Relaxed structures from a DFT study of B on Ge's site at the perfect screw dislocation in Ge (Fd-3m)

They can include metastable forms and reference structures, such as a clean host or a free molecule. Learned potentials proposed many of the starting structures, and made any amorphous part.

The defect in the dipole's cell (BGe575), relaxed in r2SCAN:
576
Lattice="21.2816 -19.7002 2.0054 20.7081 19.7002 -2.014 0 0 16.0607" pbc="T T T"
Ge 30.177 10.241 -1.009
Ge 27.84 9.474 -0.779
Ge 13.865 6.909 -0.661
Ge 13.868 9.37 -0.728
Ge 25.527 6.193 -0.566
Ge 16.182 10.222 -0.59
Ge 23.174 10.287 -0.571
Ge 16.175 12.688 -0.559
Ge 25.485 13.59 -0.61
Ge 18.552 6.144 -0.489
Ge 20.868 6.985 -0.48
Ge 20.855 9.447 -0.526
Ge 23.163 12.751 -0.517
Ge 18.494 13.515 -0.477
Ge 18.587 3.683 -0.341
Ge 18.466 15.975 -0.338
Ge 20.772 16.826 -0.317
Ge 20.691 19.282 -0.064
Ge 16.448 0.379 -0.031
Ge 40.775 0.403 -0.012
Ge 14.189 -0.475 0.05
Ge 5.831 0.471 0.085
Ge 30.092 0.539 0.263
Ge 25.76 -3.661 0.415
Ge 14.115 -2.94 0.376
Ge 5.711 2.921 0.374
Ge 36.065 3.612 0.385
Ge 33.752 2.744 0.496
Ge 28.079 -2.818 0.561
Ge 8.044 3.673 0.63
Ge 11.827 -6.3 0.747
Ge 11.835 -3.879 0.668
Ge 8.044 6.153 0.733
Ge 30.465 -6.965 0.872
Ge 31.364 6.935 0.853
Ge 31.364 9.404 0.939
Ge 10.359 9.424 1.01
Ge 9.473 -6.996 1.081
Ge 10.359 6.956 1.091
Ge 32.776 -6.154 1.226
Ge 29.005 6.267 1.207
Ge 12.695 10.201 1.234
Ge 32.772 -3.671 1.322
Ge 29.002 3.847 1.28
Ge 26.679 10.286 1.281
Ge 26.673 12.756 1.343
Ge 7.061 -2.777 1.438
Ge 12.752 2.8 1.404
Ge 15.049 6.11 1.395
Ge 17.354 9.417 1.439
Ge 24.35 9.472 1.418
Ge 15.008 13.495 1.447
Ge 22.043 6.17 1.534
Ge 17.367 6.952 1.49
Ge 24.36 7.011 1.453
Ge 19.675 10.249 1.48
Ge 19.66 12.71 1.527
Ge 21.975 13.55 1.514
Ge 4.744 -3.641 1.561
Ge 35.105 -2.926 1.587
Ge 26.719 2.918 1.584
Ge 15.07 3.646 1.55
Ge 10.752 -0.568 1.676
Ge 19.764 2.859 1.701
Ge 22.071 3.708 1.677
Ge 21.94 16.009 1.663
Ge 34.983 -0.478 1.861
Ge 26.647 0.456 1.917
Ge 17.545 -0.453 2.038
Ge 24.387 -0.396 1.997
Ge 2.271 0.439 1.982
Ge 12.97 0.37 1.965
Ge 19.848 0.403 1.985
Ge 37.298 0.373 1.985
Ge 6.966 -0.341 2.116
Ge 20.031 -16.842 2.271
Ge 22.337 -15.987 2.294
Ge 22.242 -3.696 2.307
Ge 17.597 -2.913 2.282
Ge 37.249 2.822 2.349
Ge 22.317 -13.527 2.434
Ge 19.958 -7.001 2.443
Ge 15.289 -3.758 2.385
Ge 24.549 -2.843 2.352
Ge 4.539 3.74 2.387
Ge 17.652 -12.771 2.475
Ge 24.632 -12.685 2.511
Ge 17.648 -10.308 2.53
Ge 24.634 -10.223 2.547
Ge 19.965 -9.463 2.487
Ge 15.301 -6.219 2.525
Ge 22.272 -6.156 2.454
Ge 15.334 -13.619 2.564
Ge 26.959 -6.919 2.624
Ge 10.624 -2.896 2.614
Ge 32.556 3.629 2.641
Ge 12.986 -9.51 2.731
Ge 26.951 -9.378 2.687
Ge 12.989 -7.056 2.74
Ge 29.318 -3.65 2.699
Ge 29.297 -6.123 2.818
Ge 9.198 3.008 2.763
Ge 32.547 6.097 2.797
Ge 30.115 0.587 2.918
Ge 9.098 0.597 3.047
Ge 30.181 10.25 3.008
Ge 33.978 -7.044 3.232
Ge 8.3 -6.135 3.16
Ge 30.205 2.997 3.206
Ge 11.547 6.117 3.17
Ge 8.313 -3.659 3.281
Ge 11.55 3.645 3.315
Ge 27.852 7.012 3.28
Ge 13.862 9.403 3.296
Ge 27.848 9.473 3.267
Ge 31.628 -2.886 3.364
Ge 13.871 6.936 3.361
Ge 16.184 10.23 3.435
Ge 23.171 10.278 3.441
Ge 25.481 13.577 3.391
Ge 18.545 6.135 3.52
Ge 25.528 6.199 3.457
Ge 20.863 6.977 3.53
Ge 20.852 9.439 3.485
Ge 16.169 12.695 3.476
Ge 23.161 12.74 3.492
Ge 18.489 13.523 3.545
Ge 36.272 -3.746 3.597
Ge 3.537 -2.835 3.629
Ge 16.264 2.819 3.617
Ge 25.55 3.74 3.587
Ge 38.581 -2.909 3.695
Ge 23.243 2.894 3.707
Ge 18.576 3.672 3.668
Ge 18.458 15.984 3.69
Ge 20.765 16.83 3.708
Ge 38.523 -0.451 3.943
Ge 27.986 -0.34 3.868
Ge 3.362 -0.391 3.984
Ge 21.013 -0.418 4.025
Ge 16.313 0.37 3.992
Ge 23.298 0.439 3.995
Ge 33.973 0.363 4.029
Ge 40.823 0.402 3.992
Ge 20.671 19.284 4
Ge 13.991 -0.49 4.1
Ge 5.625 0.458 4.066
Ge 23.515 -16.807 4.275
Ge 18.854 -16.031 4.315
Ge 18.769 -3.73 4.307
Ge 21.076 -2.876 4.284
Ge 31.755 -0.565 4.318
Ge 18.792 -6.19 4.444
Ge 25.751 -3.637 4.427
Ge 14.113 -2.941 4.39
Ge 5.708 2.922 4.391
Ge 36.067 3.639 4.425
Ge 18.831 -13.569 4.462
Ge 25.806 -13.502 4.522
Ge 21.147 -12.722 4.452
Ge 21.142 -10.259 4.497
Ge 23.461 -9.415 4.539
Ge 16.477 -7.032 4.521
Ge 23.457 -6.951 4.487
Ge 28.067 -2.775 4.547
Ge 14.167 -12.796 4.62
Ge 16.48 -9.493 4.554
Ge 25.777 -6.106 4.585
Ge 11.779 -3.693 4.644
Ge 33.748 2.793 4.562
Ge 28.126 -12.684 4.696
Ge 14.165 -10.339 4.692
Ge 28.129 -10.226 4.711
Ge 11.783 -6.175 4.747
Ge 7.988 3.86 4.684
Ge 7.999 6.281 4.764
Ge 30.468 -6.982 4.895
Ge 31.363 6.942 4.877
Ge 30.458 -9.443 4.967
Ge 10.364 9.434 5.028
Ge 31.359 9.409 4.957
Ge 9.468 -6.98 5.104
Ge 10.354 6.972 5.1
Ge 32.822 -6.292 5.23
Ge 29.047 6.144 5.238
Ge 32.832 -3.872 5.313
Ge 29.055 3.664 5.342
Ge 12.694 10.215 5.281
Ge 26.662 10.311 5.294
Ge 7.072 -2.82 5.419
Ge 15.048 6.093 5.408
Ge 24.345 9.471 5.435
Ge 26.657 12.768 5.362
Ge 12.762 2.76 5.451
Ge 22.036 6.173 5.548
Ge 17.368 6.939 5.505
Ge 24.352 7.01 5.47
Ge 17.36 9.403 5.452
Ge 19.679 10.245 5.494
Ge 19.669 12.708 5.538
Ge 15.004 13.518 5.486
Ge 21.986 13.552 5.526
Ge 4.751 -3.661 5.561
Ge 35.108 -2.931 5.615
Ge 26.719 2.921 5.603
Ge 15.079 3.623 5.569
Ge 9.066 0.55 5.689
Ge 19.757 2.861 5.712
Ge 22.064 3.713 5.689
Ge 21.955 16.014 5.673
Ge 26.85 0.473 5.9
Ge 17.542 -0.455 6.005
Ge 35.168 -0.473 5.981
Ge 6.849 -0.39 5.978
Ge 24.528 -0.386 6.008
Ge 19.827 0.404 5.976
Ge 37.429 0.371 6.018
Ge 12.851 0.323 6.129
Ge 2.27 0.436 6.06
Ge 20.04 -16.843 6.284
Ge 22.346 -15.994 6.306
Ge 22.256 -3.684 6.328
Ge 17.59 -2.912 6.288
Ge 22.326 -13.533 6.448
Ge 15.284 -3.761 6.404
Ge 24.569 -2.833 6.381
Ge 37.272 2.817 6.365
Ge 4.537 3.741 6.4
Ge 17.658 -12.759 6.495
Ge 24.64 -12.689 6.526
Ge 17.653 -10.297 6.548
Ge 19.97 -9.453 6.506
Ge 19.965 -6.992 6.463
Ge 15.302 -6.221 6.533
Ge 22.281 -6.146 6.472
Ge 15.34 -13.6 6.595
Ge 24.635 -10.229 6.562
Ge 26.955 -6.946 6.632
Ge 9.198 2.875 6.63
Ge 12.981 -9.504 6.719
Ge 26.959 -9.413 6.696
Ge 12.98 -7.042 6.705
Ge 29.278 -3.655 6.684
Ge 32.518 3.627 6.697
Ge 29.277 -6.127 6.826
Ge 10.626 -3.025 6.776
Ge 32.529 6.1 6.825
Ge 31.739 -0.61 6.968
Ge 30.18 10.236 7.029
Ge 10.721 -0.614 7.061
Ge 8.281 -6.137 7.186
Ge 31.628 -3.021 7.239
Ge 11.527 6.11 7.176
Ge 27.842 7.026 7.246
Ge 33.977 -7.027 7.302
Ge 8.275 -3.665 7.329
Ge 11.509 3.636 7.297
Ge 13.87 9.365 7.305
Ge 27.84 9.476 7.252
Ge 30.208 2.87 7.373
Ge 13.865 6.905 7.37
Ge 16.186 10.211 7.444
Ge 25.487 13.589 7.419
Ge 18.553 6.142 7.54
Ge 25.528 6.193 7.466
Ge 20.868 6.984 7.549
Ge 20.856 9.446 7.503
Ge 23.175 10.286 7.459
Ge 16.183 12.673 7.481
Ge 23.165 12.75 7.512
Ge 36.253 -3.712 7.648
Ge 3.561 -2.84 7.634
Ge 16.282 2.827 7.644
Ge 25.545 3.735 7.61
Ge 18.497 13.514 7.556
Ge 38.569 -2.901 7.727
Ge 23.236 2.894 7.715
Ge 18.588 3.682 7.688
Ge 18.468 15.973 7.699
Ge 20.775 16.824 7.716
Ge 38.483 -0.451 8.039
Ge 3.513 -0.391 8.006
Ge 20.997 -0.417 8.016
Ge 27.871 -0.38 8.038
Ge 33.855 0.292 7.987
Ge 16.448 0.379 8
Ge 23.303 0.436 7.968
Ge 40.777 0.403 8.048
Ge 20.71 19.281 7.977
Ge 14.189 -0.475 8.08
Ge 5.832 0.471 8.114
Ge 23.511 -16.804 8.302
Ge 18.867 -16.024 8.328
Ge 18.762 -3.724 8.319
Ge 21.069 -2.873 8.296
Ge 30.089 0.552 8.335
Ge 25.765 -3.655 8.448
Ge 14.115 -2.941 8.407
Ge 5.712 2.921 8.404
Ge 36.07 3.612 8.436
Ge 18.841 -13.565 8.475
Ge 25.809 -13.499 8.547
Ge 21.153 -12.72 8.463
Ge 21.146 -10.26 8.511
Ge 16.469 -7.031 8.538
Ge 23.459 -6.955 8.504
Ge 18.784 -6.186 8.459
Ge 33.754 2.746 8.549
Ge 14.152 -12.784 8.644
Ge 16.475 -9.493 8.571
Ge 23.463 -9.416 8.553
Ge 25.779 -6.118 8.599
Ge 28.085 -2.807 8.599
Ge 14.149 -10.314 8.707
Ge 11.835 -3.879 8.698
Ge 8.044 3.673 8.659
Ge 28.121 -12.661 8.763
Ge 28.128 -10.206 8.757
Ge 11.827 -6.301 8.778
Ge 8.044 6.153 8.763
Ge 30.468 -6.961 8.905
Ge 31.367 6.938 8.918
Ge 30.464 -9.43 8.984
Ge 10.36 9.424 9.04
Ge 31.366 9.407 8.986
Ge 9.475 -6.999 9.115
Ge 10.359 6.956 9.121
Ge 29.003 6.274 9.241
Ge 32.784 -6.161 9.259
Ge 28.999 3.856 9.319
Ge 12.696 10.198 9.266
Ge 26.679 10.287 9.312
Ge 32.789 -3.684 9.37
Ge 12.751 2.799 9.434
Ge 15.049 6.109 9.427
Ge 24.35 9.472 9.449
Ge 26.674 12.756 9.374
Ge 7.063 -2.778 9.467
Ge 17.369 6.946 9.521
Ge 24.36 7.011 9.484
Ge 17.359 9.408 9.47
Ge 19.677 10.246 9.51
Ge 15.012 13.492 9.474
Ge 21.979 13.548 9.544
Ge 4.746 -3.641 9.59
Ge 26.721 2.92 9.621
Ge 15.07 3.645 9.581
Ge 22.043 6.17 9.564
Ge 19.665 12.706 9.557
Ge 35.085 -2.838 9.668
Ge 10.752 -0.569 9.706
Ge 19.763 2.86 9.732
Ge 22.071 3.708 9.708
Ge 21.945 16.007 9.693
Ge 24.408 -0.391 10.039
Ge 2.284 0.44 10.016
Ge 12.969 0.37 9.995
Ge 19.847 0.404 10.016
Ge 26.675 0.458 9.968
Ge 17.544 -0.452 10.069
Ge 6.97 -0.342 10.144
Ge 37.224 0.363 10.055
Ge 34.84 -0.385 10.205
Ge 20.036 -16.84 10.306
Ge 22.341 -15.984 10.326
Ge 22.246 -3.693 10.339
Ge 17.597 -2.912 10.313
Ge 15.288 -3.757 10.416
Ge 24.554 -2.84 10.386
Ge 37.261 2.811 10.392
Ge 4.541 3.742 10.417
Ge 22.321 -13.524 10.466
Ge 17.655 -12.77 10.508
Ge 24.636 -12.68 10.542
Ge 19.967 -9.461 10.518
Ge 19.96 -6.999 10.474
Ge 22.274 -6.153 10.485
Ge 15.338 -13.619 10.599
Ge 17.65 -10.307 10.562
Ge 24.64 -10.216 10.578
Ge 15.302 -6.217 10.557
Ge 10.624 -2.896 10.645
Ge 26.957 -9.367 10.718
Ge 26.972 -6.904 10.654
Ge 29.35 -3.614 10.735
Ge 32.581 3.581 10.709
Ge 12.988 -9.507 10.767
Ge 12.989 -7.054 10.773
Ge 29.311 -6.097 10.848
Ge 9.198 3.008 10.793
Ge 32.563 6.061 10.846
Ge 30.192 0.584 10.976
Ge 30.18 10.254 11.046
Ge 9.099 0.597 11.077
Ge 8.3 -6.136 11.192
Ge 30.209 2.999 11.234
Ge 11.547 6.117 11.2
Ge 33.982 -7.049 11.265
Ge 8.313 -3.659 11.312
Ge 11.55 3.644 11.345
Ge 27.85 7.014 11.314
Ge 13.862 9.403 11.327
Ge 27.846 9.475 11.299
Ge 31.67 -2.817 11.383
Ge 13.871 6.935 11.393
Ge 25.482 13.577 11.422
Ge 25.526 6.201 11.489
Ge 20.852 9.439 11.516
Ge 16.186 10.222 11.462
Ge 23.171 10.278 11.472
Ge 16.175 12.683 11.495
Ge 23.162 12.74 11.524
Ge 36.268 -3.75 11.623
Ge 16.263 2.819 11.648
Ge 25.548 3.742 11.621
Ge 18.545 6.134 11.553
Ge 20.862 6.977 11.561
Ge 18.491 13.521 11.572
Ge 38.576 -2.903 11.725
Ge 3.541 -2.836 11.659
Ge 23.242 2.895 11.738
Ge 18.575 3.672 11.699
Ge 18.462 15.983 11.712
Ge 20.768 16.828 11.735
Ge 28.041 -0.339 11.913
Ge 3.373 -0.391 12.015
Ge 38.525 -0.442 11.971
Ge 16.31 0.371 12.022
Ge 23.298 0.44 12.026
Ge 40.827 0.401 12.019
Ge 20.685 19.283 12.019
Ge 13.989 -0.49 12.13
Ge 21.013 -0.418 12.055
B 33.955 0.346 12.091
Ge 5.632 0.459 12.096
Ge 23.518 -16.806 12.307
Ge 18.858 -16.032 12.344
Ge 18.768 -3.731 12.337
Ge 21.075 -2.876 12.315
Ge 32.018 -0.457 12.27
Ge 14.112 -2.94 12.421
Ge 5.709 2.923 12.421
Ge 36.024 3.579 12.442
Ge 18.832 -13.572 12.495
Ge 21.147 -12.721 12.484
Ge 21.143 -10.259 12.528
Ge 23.46 -6.95 12.518
Ge 18.791 -6.192 12.475
Ge 25.76 -3.635 12.457
Ge 33.787 2.483 12.501
Ge 25.807 -13.5 12.552
Ge 16.479 -9.497 12.586
Ge 23.462 -9.414 12.57
Ge 16.477 -7.034 12.552
Ge 25.781 -6.103 12.615
Ge 28.079 -2.774 12.584
Ge 14.168 -12.801 12.655
Ge 28.128 -12.682 12.726
Ge 14.166 -10.343 12.725
Ge 28.131 -10.224 12.741
Ge 11.778 -3.692 12.675
Ge 7.989 3.862 12.715
Ge 11.782 -6.173 12.779
Ge 8 6.283 12.794
Ge 30.471 -6.977 12.922
Ge 31.367 6.931 12.907
Ge 30.459 -9.439 12.995
Ge 31.36 9.401 12.988
Ge 9.467 -6.976 13.138
Ge 10.355 6.973 13.129
Ge 10.364 9.435 13.056
Ge 32.82 -6.28 13.253
Ge 32.838 -3.859 13.32
Ge 29.048 6.14 13.267
Ge 12.692 10.222 13.309
Ge 26.66 10.312 13.326
Ge 7.072 -2.818 13.449
Ge 29.057 3.66 13.371
Ge 15.048 6.093 13.44
Ge 26.656 12.769 13.394
Ge 12.762 2.761 13.482
Ge 17.367 6.94 13.537
Ge 24.35 7.011 13.501
Ge 17.359 9.405 13.483
Ge 24.343 9.472 13.466
Ge 19.679 10.245 13.524
Ge 15.003 13.517 13.489
Ge 4.752 -3.661 13.592
Ge 35.096 -2.875 13.606
Ge 26.721 2.919 13.633
Ge 15.078 3.624 13.6
Ge 22.034 6.174 13.579
Ge 19.668 12.708 13.567
Ge 21.986 13.552 13.557
Ge 35.058 -0.377 13.734
Ge 9.067 0.551 13.721
Ge 19.755 2.862 13.743
Ge 22.062 3.714 13.719
Ge 21.954 16.014 13.703
Ge 26.858 0.47 13.925
Ge 17.539 -0.456 14.034
Ge 6.851 -0.389 14.01
Ge 24.532 -0.387 14.034
Ge 19.823 0.404 14.004
Ge 37.363 0.366 14.006
Ge 2.279 0.436 14.086
Ge 12.852 0.324 14.16
Ge 20.044 -16.844 14.314
Ge 22.348 -15.994 14.337
Ge 17.588 -2.912 14.318
Ge 15.283 -3.762 14.434
Ge 22.254 -3.687 14.357
Ge 24.569 -2.835 14.408
Ge 37.27 2.81 14.377
Ge 4.537 3.741 14.43
Ge 22.327 -13.533 14.478
Ge 17.638 -12.784 14.525
Ge 19.962 -9.464 14.536
Ge 19.961 -7 14.493
Ge 22.278 -6.151 14.502
Ge 15.318 -13.648 14.622
Ge 24.641 -12.689 14.557
Ge 17.643 -10.316 14.578
Ge 24.636 -10.229 14.592
Ge 15.301 -6.223 14.563
Ge 32.543 3.543 14.643
Ge 12.98 -9.506 14.75
Ge 26.961 -9.412 14.726
Ge 12.979 -7.044 14.736
Ge 26.957 -6.945 14.662
Ge 29.288 -3.654 14.714
Ge 9.198 2.876 14.661
Ge 10.625 -3.023 14.808
Ge 32.532 6.039 14.83
Ge 29.28 -6.125 14.855
Ge 31.752 -0.586 14.921
Ge 10.722 -0.613 15.093
Ge 8.279 -6.132 15.217
Ge 31.636 -2.994 15.241
Ge 11.527 6.112 15.206
Ge 33.971 -7.018 15.325
Ge 11.51 3.637 15.328
Ge 27.842 7.022 15.275
Ge 8.274 -3.661 15.361
Ge 30.224 2.864 15.395
Ge 36.257 -3.717 15.613
Ge 25.543 3.734 15.637
Ge 38.57 -2.904 15.745
Ge 3.561 -2.84 15.665
Ge 16.282 2.827 15.674
Ge 23.234 2.893 15.743
Ge 33.878 0.325 15.859
Ge 38.481 -0.451 16.007
Ge 3.512 -0.391 16.038
Ge 20.99 -0.42 16.041
Ge 23.294 0.435 15.987
Ge 27.868 -0.389 16.064
Ge 23.512 -16.805 16.333
Ge 18.759 -3.727 16.348
Ge 21.067 -2.876 16.324
Ge 18.862 -16.026 16.354
Ge 18.837 -13.57 16.504
Ge 21.149 -12.722 16.492
Ge 21.144 -10.263 16.54
Ge 23.455 -6.959 16.533
Ge 18.782 -6.19 16.488
Ge 25.809 -13.5 16.576
Ge 16.469 -9.501 16.6
Ge 23.46 -9.419 16.583
Ge 16.466 -7.038 16.567
Ge 25.775 -6.123 16.627
Ge 14.141 -12.802 16.665
Ge 14.144 -10.328 16.734
Ge 28.122 -12.662 16.793
Ge 28.127 -10.208 16.787
Ge 30.464 -9.433 17.013
